Relaxed surfaces of ZnReO3F3 (Pmn21)

Miller indices refer to the conventional cell with roughly a = 5.5 Å, b = 5.5 Å, c = 7.8 Å. A slab's termination, or an adsorbate's site, needn't be the most stable one. Unless it was free, the lattice is the bulk crystal's, which may come from another functional.

A (110) slab (18 F, 18 O, 6 Re and 6 Zn atoms), relaxed in r2SCAN+rVV10:
48
Lattice="7.7196 0 0 0 7.7221 0 0 0 25.9497" pbc="T T F"
O 0.108 6.851 7.332
F 3.481 3.236 7.535
O 5.764 2.861 8.827
O 3.881 0.98 8.872
F 0.02 4.866 8.999
Re 0.203 6.898 9.01
F 5.884 6.678 9.056
Re 4.092 2.663 9.215
O 0.014 0.881 9.307
Zn 0.042 2.894 9.336
O 1.91 6.704 9.27
Zn 3.912 6.691 9.361
F 2.013 2.847 9.482
F 3.924 4.732 9.457
O 4.148 2.645 10.948
F 7.546 6.506 10.988
O 7.336 3.254 11.205
F 4.119 7.249 11.223
O 3.901 4.975 12.629
F 2.051 6.87 12.599
F 7.636 1.134 12.678
O 1.831 2.945 12.689
Re 0.131 3.147 12.844
Zn 3.902 2.905 12.961
Zn 0.042 6.87 12.989
Re 3.991 6.628 13.106
F 3.776 0.918 13.271
O 0.041 4.8 13.32
O 5.691 6.829 13.261
F 5.911 2.905 13.351
F 0.259 2.525 14.727
O 3.477 6.521 14.745
F 3.686 3.268 14.962
O 0.288 7.13 15.001
F 0.064 5.042 16.493
F 5.872 6.928 16.468
O 3.873 1.171 16.643
Zn 0.052 3.084 16.589
Zn 3.902 6.881 16.613
O 5.77 3.07 16.68
Re 0.232 7.111 16.735
Re 4.063 2.877 16.939
F 2.024 3.097 16.893
F 3.879 4.908 16.95
O 0.021 1.073 17.077
O 1.904 6.913 17.123
F 7.341 6.539 18.414
O 3.968 2.923 18.618

A (011) slab (18 F, 18 O, 6 Re and 6 Zn atoms), relaxed in r2SCAN+rVV10 with the first 18 atoms held:
48
Lattice="5.4795 0 0 0 9.4445 0 0 0 27.8007" pbc="T T F"
Zn 0 6.995 11.646
Zn 2.74 2.317 11.707
F 1.263 3.155 12.773
F 4.216 3.155 12.773
F 0 5.333 12.764
O 1.413 7.869 12.82
O 4.066 7.869 12.82
F 2.74 0.705 12.897
Re 2.74 8.351 13.803
Re 0 3.875 14.153
O 0 2.338 14.914
O 1.327 4.639 14.938
O 4.153 4.639 14.938
F 1.477 9.408 14.946
F 4.003 9.408 14.946
O 2.74 7.117 14.995
Zn 0 0.686 16.093
Zn 2.74 5.451 16.155
F 0 1.56 8.103
F 2.74 6.392 8.072
O 1.413 4.109 8.634
O 4.067 4.109 8.634
F 1.344 9.066 8.732
F 4.136 9.066 8.732
Re 2.74 4.863 9.341
Zn 2.74 7.912 9.3
Re 0 0.801 9.787
F 1.48 6.53 10.25
F 3.999 6.53 10.25
O 1.337 1.682 10.422
O 4.142 1.682 10.422
O 0 8.864 10.837
O 2.74 4.236 10.953
F 0 8.031 16.714
F 2.74 3.515 16.876
O 1.395 1.257 17.395
O 4.084 1.257 17.395
F 1.27 5.895 17.486
F 4.21 5.895 17.486
Re 2.74 1.989 18.203
Zn 0 4.533 18.557
Re 0 7.433 18.551
F 1.443 3.369 18.99
F 4.037 3.369 18.99
O 1.328 8.345 19.031
O 4.151 8.345 19.031
O 2.74 1.24 19.703
O 0 6.099 19.697

A (010) slab (12 F, 12 O, 4 Re and 4 Zn atoms), relaxed in r2SCAN+rVV10:
32
Lattice="5.4795 0 0 0 7.7196 0 0 0 25.2721" pbc="T T F"
O 1.429 0.028 7.176
O 4.051 0.028 7.176
Re 2.74 7.443 8.187
O 2.74 5.678 8.298
F 2.74 1.946 8.483
Zn 2.74 3.81 8.818
F 1.501 7.676 9.796
F 3.979 7.676 9.796
F 1.242 3.955 10.021
F 4.238 3.955 10.021
Zn 0 7.703 11.079
O 0 2.02 11.25
F 0 5.677 11.317
Re 0 3.703 11.599
O 1.408 7.702 12.602
O 4.071 7.702 12.602
O 1.332 3.842 12.67
O 4.148 3.842 12.67
Re 2.74 7.563 13.673
F 2.74 1.817 13.955
O 2.74 5.88 14.023
Zn 2.74 3.843 14.193
F 1.498 0.095 15.251
F 3.981 0.095 15.251
F 1.239 3.816 15.476
F 4.24 3.816 15.476
Zn 0 7.669 16.454
F 0 5.806 16.789
O 0 1.819 16.974
Re 0 3.583 17.085
O 1.311 3.888 18.096
O 4.169 3.888 18.096

A (011) slab (30 F, 30 O, 10 Re and 10 Zn atoms), relaxed in r2SCAN+rVV10 with the first 32 atoms held:
80
Lattice="5.4795 0 0 0 9.4445 0 0 0 36.6955" pbc="T T F"
Re 0 3.875 14.153
O 0 2.338 14.914
O 1.327 4.639 14.938
O 4.153 4.639 14.938
F 1.477 9.408 14.946
F 4.003 9.408 14.946
O 2.74 7.117 14.995
Zn 0 0.686 16.093
Zn 2.74 5.451 16.155
F 1.263 6.289 17.221
F 4.216 6.289 17.221
F 0 8.468 17.211
O 1.413 1.559 17.268
O 4.066 1.559 17.268
F 2.74 3.84 17.344
Re 2.74 2.041 18.251
Re 0 7.01 18.601
O 2.74 0.807 19.442
F 1.477 3.098 19.393
F 4.003 3.098 19.393
O 0 5.473 19.362
O 1.327 7.774 19.385
O 4.153 7.774 19.385
Zn 0 3.82 20.541
Zn 2.74 8.586 20.602
F 0 2.158 21.659
O 1.413 4.694 21.715
O 4.066 4.694 21.715
F 1.263 9.424 21.668
F 4.216 9.424 21.668
F 2.74 6.974 21.792
Re 2.74 5.175 22.698
F 2.74 6.404 8.037
F 0 1.609 8.117
O 1.413 4.129 8.646
O 4.066 4.129 8.646
F 1.337 9.111 8.73
F 4.143 9.111 8.73
Zn 2.74 7.951 9.242
Re 2.74 4.897 9.338
Re 0 0.848 9.802
F 1.48 6.563 10.191
F 3.999 6.563 10.191
O 1.338 1.73 10.429
O 4.141 1.73 10.429
O 0 8.905 10.848
O 2.74 4.308 10.969
Zn 0 6.995 11.555
Zn 2.74 2.416 11.708
F 0 5.307 12.702
F 2.74 0.65 12.815
F 1.249 3.099 12.82
F 4.23 3.099 12.82
O 1.42 7.797 12.824
O 4.059 7.797 12.824
Re 2.74 8.332 13.786
Re 0 0.725 23.038
O 1.319 1.533 23.788
O 4.16 1.533 23.788
F 1.477 6.271 23.799
F 4.002 6.271 23.799
O 2.74 3.982 23.945
O 0 8.672 23.891
Zn 0 6.935 24.941
Zn 2.74 2.263 25.05
F 0 4.84 25.58
F 2.74 0.313 25.711
O 1.395 7.501 26.262
O 4.084 7.501 26.262
F 1.269 2.706 26.369
F 4.211 2.706 26.369
Re 2.74 8.238 27.06
Zn 0 1.35 27.44
Re 0 4.25 27.422
F 1.448 0.184 27.84
F 4.032 0.184 27.84
O 1.328 5.164 27.899
O 4.151 5.164 27.899
O 0 2.921 28.574
O 2.74 7.5 28.566

A (010) slab (18 F, 18 O, 6 Re and 6 Zn atoms), relaxed in r2SCAN+rVV10 with the first 20 atoms held:
48
Lattice="5.4795 0 0 0 7.7196 0 0 0 30.7132" pbc="T T F"
O 1.327 3.853 12.571
O 4.153 3.853 12.571
O 1.413 7.713 12.701
O 4.066 7.713 12.701
Re 2.74 7.54 13.782
Zn 2.74 3.816 14.034
O 2.74 5.846 14.046
F 2.74 1.813 14.078
F 1.477 0.027 15.325
F 4.003 0.027 15.325
F 1.263 3.887 15.388
F 4.216 3.887 15.388
F 0 5.673 16.636
O 0 1.986 16.668
Zn 0 7.676 16.679
Re 0 3.681 16.931
O 1.327 3.853 18.012
O 4.153 3.853 18.012
O 1.413 7.713 18.142
O 4.066 7.713 18.142
O 1.429 0.081 7.222
O 4.051 0.081 7.222
Re 2.74 7.478 8.228
O 2.74 5.71 8.289
F 2.74 1.977 8.517
Zn 2.74 3.846 8.746
F 1.503 7.686 9.841
F 3.976 7.686 9.841
F 1.228 3.978 9.936
F 4.251 3.978 9.936
O 0 2.02 11.176
Zn 0 7.704 11.163
F 0 5.693 11.263
Re 0 3.706 11.499
Re 2.74 7.566 19.214
F 2.74 1.834 19.451
O 2.74 5.88 19.537
Zn 2.74 3.844 19.55
F 1.512 0.118 20.778
F 3.968 0.118 20.778
F 1.237 3.826 20.872
F 4.243 3.826 20.872
Zn 0 7.706 21.967
F 0 5.836 22.196
O 0 1.85 22.424
Re 0 3.618 22.485
O 1.311 3.94 23.491
O 4.168 3.94 23.491
